Relaxed structures: Cmcm ZrSi2(010) on Fd-3m MgRh2O4(100)

5 cells of ZrSi2(010) on 2 of MgRh2O4(100), with [201] along [001]; the film is strained by +4.1% and +3.6% in the plane and −2.4% along its normal. The learned potential PET-MAD placed the film on the substrate, for up to three pairs of terminations. DFT then relaxed up to 6 Å on each side of the interface, with the rest of the substrate held and the rest of the film rigid, and the same atoms of each slab alone.

The strained slab of Cmcm ZrSi2(010) alone (40 Si and 20 Zr atoms), relaxed in r2SCAN+rVV10:
60
Lattice="6.029 6.029 0 -6.029 6.029 0 0 0 25.6" pbc="T T F"
Zr -3.106 3.478 6.745
Zr 0.512 4.683 6.746
Zr 4.13 5.887 6.745
Zr -4.311 7.094 6.744
Zr -0.694 8.301 6.745
Si -0.694 2.271 7.025
Si 2.923 3.476 7.014
Si -1.9 5.889 7.017
Si 1.718 7.094 7.023
Si 0.512 10.712 7.012
Si -0.09 0.46 8.734
Si -1.296 4.08 8.735
Si 2.322 5.283 8.734
Si -2.502 7.697 8.733
Si 1.115 8.904 8.734
Zr 1.116 2.873 9.564
Zr -3.707 5.285 9.564
Zr -0.089 6.491 9.564
Zr 3.528 7.696 9.563
Zr -1.295 10.108 9.564
Si -3.104 3.476 11.643
Si 0.513 4.682 11.643
Si 4.131 5.888 11.643
Si -4.31 7.094 11.643
Si -0.693 8.3 11.643
Si -0.692 2.27 11.65
Si 2.925 3.476 11.65
Si -1.898 5.887 11.65
Si 1.719 7.093 11.65
Si 0.514 10.71 11.65
Zr -0.09 0.459 13.747
Zr -1.296 4.076 13.747
Zr 2.321 5.282 13.747
Zr -2.502 7.694 13.747
Zr 1.116 8.9 13.747
Si 1.115 2.872 14.504
Si -3.708 5.284 14.504
Si -0.091 6.489 14.504
Si 3.527 7.695 14.504
Si -1.296 10.107 14.504
Si -3.105 3.471 16.04
Si 0.512 4.676 16.04
Si 4.13 5.882 16.04
Si -4.311 7.088 16.04
Si -0.693 8.294 16.04
Zr -0.696 2.264 16.721
Zr 2.921 3.47 16.721
Zr -1.902 5.881 16.721
Zr 1.715 7.087 16.721
Zr 0.51 10.705 16.721
Si -0.084 0.455 18.836
Si 1.109 2.881 18.844
Si -1.29 4.072 18.836
Si -3.714 5.293 18.844
Si 2.327 5.278 18.836
Si -0.097 6.499 18.844
Si -2.496 7.69 18.836
Si 3.521 7.705 18.844
Si 1.121 8.895 18.836
Si -1.302 10.116 18.844

The interface (22 Mg, 88 O, 44 Rh, 40 Si and 20 Zr atoms), relaxed in r2SCAN+rVV10:
214
Lattice="6.029 6.029 0 -6.029 6.029 0 0 0 50.4" pbc="T T F"
O -4.816 6.368 6.616
O 1.213 6.368 6.616
O -1.573 1.802 7.282
Rh -3.372 7.151 7.328
Rh 2.657 7.151 7.328
O -1.573 7.832 7.282
Mg -0.235 6.186 7.9
Mg 5.794 6.186 7.9
Rh -1.472 2.853 9.03
O -2.934 4.239 9.019
O 3.095 4.239 9.019
O 0.013 4.351 9.027
Rh -1.472 8.882 9.03
O 0.013 10.38 9.027
Rh 1.586 2.942 9.077
Rh 1.586 8.971 9.077
O 0.091 1.558 9.233
O -3.011 7.593 9.222
O 0.091 7.587 9.233
O 3.018 7.593 9.222
Mg -3.031 5.821 10.148
Mg 2.998 5.821 10.148
O -1.366 3.058 11.099
O 1.377 3.05 11.115
Rh 0.003 4.541 11.148
O -1.366 9.086 11.099
O 1.377 9.079 11.115
Rh 0.003 10.57 11.148
Rh 0.015 1.52 11.216
Rh 0.015 7.549 11.216
O -4.637 6.034 11.29
O -1.379 6.038 11.271
O 1.392 6.034 11.29
O 4.65 6.038 11.271
Mg -2.995 3.009 12.24
Mg -2.995 9.038 12.24
O 0 1.392 13.241
O 0 4.637 13.241
O 0 7.421 13.241
O 0 10.666 13.241
Rh -4.522 6.029 13.323
Rh -1.507 6.029 13.323
Rh 1.507 6.029 13.323
Rh 4.522 6.029 13.323
O -3.014 4.637 13.404
O 3.014 4.637 13.404
O -3.014 7.421 13.404
O 3.014 7.421 13.404
Mg 0 3.015 14.389
Mg 0 9.043 14.389
O -4.407 6.029 15.373
O -1.623 6.029 15.373
O 1.623 6.029 15.373
O 4.407 6.029 15.373
O -1.623 3.014 15.536
O 1.623 3.014 15.536
Rh -3.014 4.522 15.454
Rh 3.014 4.522 15.454
Rh -3.015 7.536 15.454
Rh 3.015 7.536 15.454
O -1.623 9.043 15.536
O 1.623 9.043 15.536
Mg 0 0 16.52
Mg 0 6.029 16.52
O -3.015 4.407 17.504
O 3.015 4.407 17.504
O -3.015 7.652 17.504
O 3.014 7.652 17.504
Rh -1.507 3.014 17.586
Rh 1.507 3.014 17.586
Rh -1.507 9.043 17.586
Rh 1.507 9.043 17.586
O 0 1.623 17.667
O 0 4.407 17.667
O 0 7.652 17.667
O 0 10.436 17.667
Mg -3.014 6.029 18.652
Mg 3.014 6.029 18.652
O -1.392 3.014 19.636
O 1.392 3.014 19.636
O -1.392 9.043 19.636
O 1.392 9.043 19.636
Rh 0 1.507 19.717
Rh 0 4.522 19.717
Rh 0 7.536 19.717
Rh 0 10.551 19.717
O -4.637 6.029 19.799
O -1.392 6.029 19.799
O 1.392 6.029 19.799
O 4.637 6.029 19.799
Mg -3.015 3.014 20.783
Mg 3.015 3.014 20.783
O 0 1.392 21.768
O 0 4.637 21.768
Rh -4.522 6.029 21.849
Rh -1.507 6.029 21.849
Rh 1.507 6.029 21.849
Rh 4.522 6.029 21.849
O 0 7.421 21.768
O 0 10.666 21.768
O -3.014 4.637 21.931
O 3.014 4.637 21.931
O -3.014 7.421 21.931
O 3.014 7.421 21.931
Mg 0 3.015 22.915
Mg 0 9.043 22.915
O -4.407 6.029 23.899
O -1.623 6.029 23.899
O 1.623 6.029 23.899
O 4.407 6.029 23.899
Rh -3.014 4.522 23.981
Rh 3.014 4.522 23.981
Rh -3.015 7.536 23.981
Rh 3.015 7.536 23.981
O -1.623 3.014 24.062
O 1.623 3.014 24.062
O -1.623 9.043 24.062
O 1.623 9.043 24.062
Mg 0 6.017 25.045
Mg 0 12.047 25.026
O -3.018 4.413 26.048
O 3.022 4.373 26.032
O 3.027 7.664 26.026
O -0.029 1.634 26.119
Rh -1.491 3.03 26.118
Rh 1.477 2.997 26.091
O 0.001 4.397 26.144
O -3.01 7.629 26.064
Rh -1.474 9.036 26.093
Rh 1.507 9.048 26.114
O 0.016 7.646 26.189
O 0.014 10.435 26.152
Mg 3.018 6.026 27.09
Mg -3.119 6.005 27.194
O 1.318 2.918 28.102
O -1.342 9.009 28.094
O -1.344 3.023 28.166
O 1.429 6.048 28.249
O 1.436 9.04 28.16
Rh -0.032 1.42 28.322
Rh 0.035 7.533 28.344
O 4.527 5.921 28.445
Rh 0.098 4.481 28.451
O -4.651 5.975 28.516
O -1.466 5.993 28.549
Rh -0.001 10.481 28.46
Mg -3.009 8.834 28.951
Mg -2.923 3.313 29.25
Si -1.689 6.18 30.221
Rh 1.894 6.871 30.173
O -2.83 7.403 30.285
O 2.817 4.117 30.396
Zr 4.373 5.972 30.436
Si 1.211 4.752 30.548
Rh 0.933 1.006 30.642
O -2.575 4.783 30.635
Si -0.128 9.561 30.615
O -2.005 2.19 30.778
Zr -0.811 3.657 31.898
Zr 0.195 7.272 31.995
Si 2.785 8.038 31.997
Zr -3.289 8.644 31.997
Zr -4.281 4.763 32.077
Si 0.311 1.139 32.742
Si 3.328 4.401 34.039
Si -1.628 1.941 34.054
Si 1.015 3.237 34.103
Si -2.566 4.304 34.126
Si -0.339 5.495 34.08
Si 2.109 6.707 34.095
Si -1.496 7.932 34.082
Si 0.909 9.111 34.116
Si -0.265 11.353 34.099
Si -3.754 6.699 34.159
Zr 0.311 1.304 36.224
Zr 1.517 4.921 36.224
Zr -2.1 6.127 36.224
Zr 2.723 8.539 36.224
Zr -0.894 9.745 36.224
Si -0.893 3.715 36.98
Si -4.511 4.921 36.98
Si 3.93 6.127 36.98
Si 0.313 7.333 36.98
Si -3.305 8.539 36.98
Si 0.916 3.113 38.491
Si -2.701 4.319 38.491
Si 2.122 6.731 38.491
Si -1.495 7.936 38.491
Si -0.29 11.554 38.491
Zr -1.496 1.908 39.249
Zr 3.327 4.319 39.249
Zr -0.29 5.525 39.249
Zr -3.908 6.731 39.249
Zr 0.915 9.143 39.249
Si 0.316 1.306 41.383
Si -0.894 3.719 41.389
Si -4.511 4.925 41.389
Si 1.522 4.923 41.383
Si -2.096 6.129 41.383
Si 3.929 6.13 41.389
Si 0.312 7.336 41.389
Si -3.305 8.542 41.389
Si 2.727 8.541 41.383
Si -0.89 9.746 41.383
Zr 0.912 3.112 43.472
Zr -2.706 4.317 43.472
Zr 2.117 6.729 43.472
Zr -1.5 7.935 43.472
Zr -0.294 11.552 43.472
Si -1.5 1.905 43.886
Si 3.323 4.316 43.886
Si -0.294 5.522 43.886
Si -3.912 6.728 43.886
Si 0.912 9.139 43.886

The strained slab of Cmcm ZrSi2(010) alone (40 Si and 20 Zr atoms), relaxed in r2SCAN+rVV10:
60
Lattice="6.029 6.029 0 -6.029 6.029 0 0 0 25.6" pbc="T T F"
Si 0.374 1.31 6.669
Si 1.579 4.927 6.669
Si -2.038 6.133 6.669
Si 2.785 8.545 6.669
Si -0.832 9.75 6.669
Zr -0.832 3.721 7.091
Zr -4.449 4.927 7.091
Zr 3.991 6.133 7.091
Zr 0.374 7.339 7.091
Zr -3.243 8.545 7.091
Si -1.433 1.914 9.183
Si 0.977 3.121 9.171
Si -2.64 4.326 9.171
Si 3.391 4.325 9.183
Si -0.227 5.531 9.183
Si -3.844 6.737 9.183
Si 2.183 6.738 9.171
Si -1.435 7.944 9.171
Si 0.979 9.148 9.183
Si -0.229 11.561 9.171
Zr 0.375 1.311 11.293
Zr 1.581 4.929 11.293
Zr -2.037 6.134 11.293
Zr 2.787 8.546 11.293
Zr -0.831 9.752 11.293
Si -0.83 3.722 12.049
Si -4.447 4.928 12.049
Si 3.994 6.134 12.049
Si 0.376 7.34 12.049
Si -3.241 8.546 12.049
Si 0.98 3.12 13.56
Si -2.638 4.326 13.56
Si 2.186 6.738 13.56
Si -1.432 7.943 13.56
Si -0.226 11.561 13.56
Zr -1.433 1.915 14.318
Zr 3.39 4.327 14.318
Zr -0.227 5.532 14.318
Zr -3.844 6.738 14.318
Zr 0.979 9.15 14.318
Si 0.379 1.313 16.453
Si -0.83 3.726 16.458
Si -4.448 4.932 16.458
Si 1.585 4.93 16.453
Si -2.032 6.136 16.453
Si 3.993 6.137 16.458
Si 0.376 7.343 16.458
Si -3.242 8.549 16.458
Si 2.791 8.548 16.453
Si -0.826 9.754 16.453
Zr 0.975 3.119 18.542
Zr -2.642 4.324 18.542
Zr 2.181 6.736 18.542
Zr -1.437 7.942 18.542
Zr -0.231 11.559 18.542
Si -1.436 1.912 18.955
Si 3.387 4.323 18.955
Si -0.231 5.529 18.955
Si -3.848 6.735 18.955
Si 0.975 9.146 18.955

The interface (22 Mg, 88 O, 44 Rh, 40 Si and 20 Zr atoms), relaxed in r2SCAN+rVV10:
214
Lattice="6.029 6.029 0 -6.029 6.029 0 0 0 50.4" pbc="T T F"
O -1.383 6.432 6.729
O 4.646 6.432 6.729
Rh -2.719 7.598 7.145
Rh 3.31 7.598 7.145
O 1.822 2.651 7.24
O 1.822 8.68 7.24
Mg -0.172 5.991 8.122
Mg 5.857 5.991 8.122
Rh -1.567 2.939 9.149
Rh 1.51 2.958 9.112
O -3.018 7.596 9.136
O 3.011 7.596 9.136
Rh -1.566 8.968 9.149
Rh 1.51 8.987 9.112
O -0.017 1.563 9.229
O -3.03 4.285 9.208
O -0.03 4.333 9.164
O 2.999 4.285 9.208
O -0.017 7.593 9.229
O -0.03 10.363 9.164
Mg -3.03 5.911 10.231
Mg 2.999 5.911 10.231
O -1.361 3.011 11.201
O 1.368 3.013 11.212
O -1.361 9.04 11.201
O 1.368 9.042 11.212
Rh -0.001 1.499 11.265
Rh -0.004 4.514 11.251
O -4.656 6.025 11.347
O -1.395 6.024 11.344
O 1.373 6.025 11.347
O 4.634 6.024 11.344
Rh -0.001 7.528 11.265
Rh -0.004 10.543 11.251
Mg 3.006 3.018 12.315
Mg 3.006 9.047 12.315
O 0 1.392 13.308
O 0 4.637 13.308
O 0 7.421 13.308
O 0 10.666 13.308
Rh -4.522 6.029 13.389
Rh -1.507 6.029 13.389
Rh 1.507 6.029 13.389
Rh 4.522 6.029 13.389
O -3.014 4.637 13.47
O 3.014 4.637 13.47
O -3.014 7.421 13.47
O 3.014 7.421 13.47
Mg 0 3.015 14.455
Mg 0 9.043 14.455
O -4.407 6.029 15.439
O -1.623 6.029 15.439
O 1.623 6.029 15.439
O 4.407 6.029 15.439
Rh -3.014 4.522 15.521
Rh 3.014 4.522 15.521
Rh -3.015 7.536 15.521
Rh 3.015 7.536 15.521
O -1.623 3.014 15.602
O 1.623 3.014 15.602
O -1.623 9.043 15.602
O 1.623 9.043 15.602
Mg 0 0 16.586
Mg 0 6.029 16.586
O -3.015 4.407 17.571
O 3.015 4.407 17.571
O -3.015 7.652 17.571
O 3.014 7.652 17.571
O 0 1.623 17.734
Rh -1.507 3.014 17.652
Rh 1.507 3.014 17.652
O 0 4.407 17.734
O 0 7.652 17.734
Rh -1.507 9.043 17.652
Rh 1.507 9.043 17.652
O 0 10.436 17.734
Mg -3.014 6.029 18.718
Mg 3.014 6.029 18.718
O -1.392 3.014 19.702
O 1.392 3.014 19.702
O -1.392 9.043 19.702
O 1.392 9.043 19.702
Rh 0 1.507 19.784
Rh 0 4.522 19.784
Rh 0 7.536 19.784
Rh 0 10.551 19.784
O -4.637 6.029 19.865
O -1.392 6.029 19.865
O 1.392 6.029 19.865
O 4.637 6.029 19.865
Mg -3.015 3.014 20.85
Mg 3.015 3.014 20.85
O 0 1.392 21.834
O 0 4.637 21.834
O 0 7.421 21.834
O 0 10.666 21.834
Rh -4.522 6.029 21.915
Rh -1.507 6.029 21.915
Rh 1.507 6.029 21.915
Rh 4.522 6.029 21.915
O -3.014 4.637 21.997
O 3.014 4.637 21.997
O -3.014 7.421 21.997
O 3.014 7.421 21.997
Mg 0 3.015 22.981
Mg 0 9.043 22.981
Rh -3.014 4.522 24.047
Rh 3.014 4.522 24.047
O -4.407 6.029 23.965
O -1.623 6.029 23.965
O 1.623 6.029 23.965
O 4.407 6.029 23.965
Rh -3.015 7.536 24.047
Rh 3.015 7.536 24.047
O -1.623 3.014 24.128
O 1.623 3.014 24.128
O -1.623 9.043 24.128
O 1.623 9.043 24.128
Mg -0.001 0.01 25.131
Mg -0.001 6.033 25.124
O -2.995 4.401 26.111
O 3.033 4.396 26.102
O -3.005 7.659 26.099
O 3.033 7.662 26.092
Rh -1.474 2.989 26.177
Rh 1.517 2.993 26.182
O 0.018 4.367 26.223
Rh -1.473 9.044 26.163
Rh 1.523 9.048 26.176
O 0.017 10.418 26.236
O 0.029 1.605 26.322
O 0.029 7.669 26.255
Mg -2.988 6.057 27.258
Mg 3.117 6.053 27.253
O -1.319 2.996 28.202
O 1.424 2.988 28.214
O -1.311 6.01 28.247
O -1.286 9.044 28.16
O 1.435 9.067 28.203
Rh 0.046 4.515 28.263
O 1.435 6.007 28.323
Rh 0.053 7.51 28.322
O 4.703 6.034 28.393
Rh 0.06 10.602 28.357
Rh 0.019 1.491 28.557
O -4.568 6.031 28.597
Mg -2.939 9.108 29.119
Mg -2.959 3.295 29.158
Rh 0.701 5.885 30.299
O 3.157 7.874 30.534
O -1.948 10.062 30.523
Rh -5.273 5.77 30.585
O -2.869 7.811 30.648
O -2.15 4.27 30.794
Si 0.122 1.978 31.052
Si 4.626 5.322 31.511
Si 2.504 6.602 31.548
Si 1.178 4.026 31.708
Si -3.474 6.647 31.716
Si 0.053 7.626 31.674
Si -2.006 8.865 31.726
Si -2.321 2.868 31.777
Si -1.008 5.192 31.766
Si 0.907 9.814 31.786
Zr -0.542 3.274 33.786
Zr 3.043 4.483 33.794
Zr -5.417 5.685 33.769
Zr -1.753 6.888 33.808
Zr 1.857 8.165 33.785
Si 1.845 2.065 34.43
Si 0.666 5.7 34.445
Si 4.269 6.898 34.441
Si -2.978 4.513 34.475
Si -0.563 9.33 34.482
Si -2.364 2.694 36
Si 1.253 3.9 36
Si 4.871 5.106 36
Si -3.57 6.311 36
Si 0.047 7.517 36
Zr 0.048 1.487 36.758
Zr -1.158 5.104 36.758
Zr 2.459 6.31 36.758
Zr -2.364 8.722 36.758
Zr 1.254 9.928 36.758
Si 1.857 2.091 38.861
Si -0.555 3.297 38.854
Si -2.967 4.503 38.861
Si 3.062 4.503 38.854
Si -5.378 5.709 38.854
Si 0.651 5.708 38.861
Si -1.761 6.915 38.854
Si 4.268 6.914 38.861
Si 1.856 8.12 38.854
Si -0.555 9.326 38.861
Zr -2.366 2.69 40.94
Zr 1.251 3.896 40.94
Zr 4.868 5.102 40.94
Zr -3.572 6.308 40.94
Zr 0.045 7.513 40.94
Si 0.046 1.486 41.78
Si -1.16 5.104 41.78
Si 2.457 6.309 41.78
Si -2.366 8.721 41.78
Si 1.251 9.927 41.78
Si -0.557 3.292 43.468
Si 3.061 4.497 43.468
Si -5.38 5.703 43.468
Si -1.763 6.909 43.468
Si 1.855 8.115 43.468
Zr 1.855 2.086 43.749
Zr -2.968 4.498 43.749
Zr 0.65 5.704 43.749
Zr 4.267 6.909 43.749
Zr -0.556 9.321 43.749

The strained slab of Cmcm ZrSi2(010) alone (40 Si and 20 Zr atoms), relaxed in r2SCAN+rVV10:
60
Lattice="6.029 6.029 0 -6.029 6.029 0 0 0 25.6" pbc="T T F"
Si 2.288 5.776 6.637
Si -0.226 1.761 6.735
Si 4.518 4.951 6.706
Si -3.207 6.495 6.686
Si 1.463 9.495 6.682
Si -2.236 3.021 6.829
Si 0.434 7.344 6.795
Si 1.31 3.645 6.867
Si -1.191 5.26 6.852
Si -2.414 8.74 6.901
Zr -5.348 5.697 8.549
Zr -0.508 3.354 9.035
Zr -1.652 6.967 8.994
Zr 1.95 8.066 9.014
Zr 3.078 4.423 9.057
Si 1.886 2.039 9.566
Si -2.941 4.511 9.559
Si 0.72 5.704 9.626
Si 4.36 6.891 9.561
Si -0.458 9.352 9.6
Si -2.308 2.677 11.157
Si 1.31 3.883 11.157
Si 4.927 5.088 11.157
Si -3.514 6.294 11.157
Si 0.104 7.5 11.157
Zr 0.104 1.47 11.916
Zr -1.102 5.087 11.916
Zr 2.516 6.293 11.916
Zr -2.307 8.705 11.916
Zr 1.31 9.911 11.916
Si 1.913 2.074 14.018
Si -0.499 3.28 14.011
Si -2.91 4.485 14.018
Si 3.119 4.486 14.011
Si -5.322 5.692 14.011
Si 0.707 5.691 14.018
Si -1.705 6.898 14.011
Si 4.325 6.897 14.018
Si 1.913 8.103 14.011
Si -0.499 9.309 14.018
Zr -2.31 2.673 16.097
Zr 1.307 3.879 16.097
Zr 4.925 5.085 16.097
Zr -3.516 6.291 16.097
Zr 0.102 7.496 16.097
Si 0.102 1.469 16.937
Si -1.104 5.087 16.937
Si 2.514 6.292 16.937
Si -2.309 8.704 16.937
Si 1.308 9.91 16.937
Si -0.501 3.275 18.625
Si 3.117 4.48 18.625
Si -5.324 5.686 18.625
Si -1.706 6.892 18.625
Si 1.911 8.098 18.625
Zr 1.912 2.069 18.906
Zr -2.911 4.481 18.906
Zr 0.706 5.686 18.906
Zr 4.323 6.892 18.906
Zr -0.5 9.304 18.906
